Relaxed structures from a DFT study of a 5-layer stack of WSe2 in AbA CaC AcA BaB AbA stacking; sites lettered from the bottom, anions in capitals

They can include metastable forms, forms that only their symmetry keeps from distorting, and reference structures, such as a clean host or a free molecule. Many lattices were held, and may come from another functional.

A free-standing sheet (10 Se and 5 W atoms), relaxed in r2SCAN+rVV10:
15
Lattice="2.8606 -1.6516 0 2.8606 1.6516 0 0 0 44" pbc="T T F"
Se 0 0 7.119
W 1.907 0 8.786
Se 0 0 10.454
Se 3.814 0 13.734
W 0 0 15.402
Se 3.814 0 17.07
Se 0 0 20.329
W 3.814 0 21.998
Se 0 0 23.665
Se 1.907 0 26.938
W 0 0 28.606
Se 1.907 0 30.274
Se 0 0 33.54
W 1.907 0 35.209
Se 0 0 36.876

A free-standing sheet (10 Se and 5 W atoms), relaxed in rev-vdW-DF2:
15
Lattice="2.857 -1.6495 0 2.857 1.6495 0 0 0 44" pbc="T T F"
Se 0 0 7.194
W 1.905 0 8.881
Se 0 0 10.568
Se 3.809 0 13.755
W 0 0 15.443
Se 3.809 0 17.132
Se 0 0 20.31
W 3.809 0 21.999
Se 0 0 23.686
Se 1.905 0 26.873
W 0 0 28.561
Se 1.905 0 30.25
Se 0 0 33.427
W 1.905 0 35.116
Se 0 0 36.802

A free-standing sheet (10 Se and 5 W atoms), relaxed in optB86b-vdW:
15
Lattice="2.855 -1.6483 0 2.855 1.6483 0 0 0 44" pbc="T T F"
Se 0 0 7.168
W 1.903 0 8.855
Se 0 0 10.543
Se 3.807 0 13.743
W 0 0 15.432
Se 3.807 0 17.121
Se 0 0 20.309
W 3.807 0 21.999
Se 0 0 23.686
Se 1.903 0 26.885
W 0 0 28.574
Se 1.903 0 30.263
Se 0 0 33.452
W 1.903 0 35.141
Se 0 0 36.828

A free-standing sheet (10 Se and 5 W atoms), relaxed in LDA:
15
Lattice="2.8167 -1.6262 0 2.8167 1.6262 0 0 0 44" pbc="T T F"
Se 0 0 7.478
W 1.878 0 9.148
Se 0 0 10.821
Se 3.756 0 13.904
W 0 0 15.577
Se 3.756 0 17.25
Se 0 0 20.323
W 3.756 0 21.997
Se 0 0 23.669
Se 1.878 0 26.76
W 0 0 28.433
Se 1.878 0 30.106
Se 0 0 33.172
W 1.878 0 34.846
Se 0 0 36.516
